Relaxed crystal structures

Ba2ZnSi3 (Fmmm), relaxed in r2SCAN:
{"group": "Fmmm", "cell": {"a": 8.361, "b": 10.253, "c": 14.466}, "sites": [["Ba", "8f", 0.25, 0.25, 0.25], ["Ba", "8h", 0, 0.2428, 0], ["Zn", "8i", 0, 0, 0.334], ["Si", "8i", 0, 0, 0.1653], ["Si", "16n", 0.2491, 0, 0.0826]]}

BaZn2Ge2 (I4/mmm), relaxed in r2SCAN:
{"group": "I4/mmm", "cell": {"a": 4.547, "c": 10.45}, "sites": [["Ba", "2a", 0, 0, 0], ["Zn", "4d", 0, 0.5, 0.25], ["Ge", "4e", 0, 0, 0.3763]]}

Ba2Mg14Zn3 (R-3m), relaxed in r2SCAN:
{"group": "R-3m", "cell": {"a": 10.311, "c": 15.017}, "sites": [["Ba", "6c", 0, 0, 0.3409], ["Mg", "6c", 0, 0, 0.0994], ["Zn", "9d", 0.5, 0, 0.5], ["Mg", "18f", 0.2911, 0, 0], ["Mg", "18h", 0.5055, 0.4945, 0.1522]]}

BaZn4Al4 (F-43m), relaxed in r2SCAN:
{"group": "F-43m", "cell": {"a": 8.948}, "sites": [["Ba", "4a", 0, 0, 0], ["Al", "16e", 0.3594, 0.3594, 0.3594], ["Zn", "16e", 0.6485, 0.6485, 0.6485]]}

BaZn8 (Fm-3m), relaxed in r2SCAN:
{"group": "Fm-3m", "cell": {"a": 8.771}, "sites": [["Ba", "4a", 0, 0, 0], ["Zn", "32f", 0.3556, 0.3556, 0.3556]]}

BaZn6Al2 (R-3m), relaxed in r2SCAN:
{"group": "R-3m", "cell": {"a": 6.306, "c": 14.9}, "sites": [["Ba", "3a", 0, 0, 0], ["Al", "6c", 0, 0, 0.364], ["Zn", "18h", 0.1973, 0.8027, 0.4554]]}

BaCu2Zn3 (Cmcm), relaxed in r2SCAN:
{"group": "Cmcm", "cell": {"a": 10.567, "b": 8.121, "c": 5.171}, "sites": [["Ba", "4c", 0, 0.1581, 0.25], ["Zn", "4c", 0, 0.5736, 0.25], ["Cu", "8e", 0.2996, 0, 0], ["Zn", "8g", 0.3007, 0.2695, 0.25]]}

BaAu2Zn3 (Cmcm), relaxed in r2SCAN:
{"group": "Cmcm", "cell": {"a": 10.671, "b": 8.493, "c": 5.502}, "sites": [["Ba", "4c", 0, 0.1652, 0.25], ["Zn", "4c", 0, 0.5769, 0.25], ["Zn", "8e", 0.2987, 0, 0], ["Au", "8g", 0.3188, 0.2838, 0.25]]}

BaPd2Zn3 (Cmcm), relaxed in r2SCAN:
{"group": "Cmcm", "cell": {"a": 10.542, "b": 8.324, "c": 5.461}, "sites": [["Ba", "4c", 0, 0.1681, 0.25], ["Zn", "4c", 0, 0.5897, 0.25], ["Zn", "8e", 0.2921, 0, 0], ["Pd", "8g", 0.3036, 0.2652, 0.25]]}
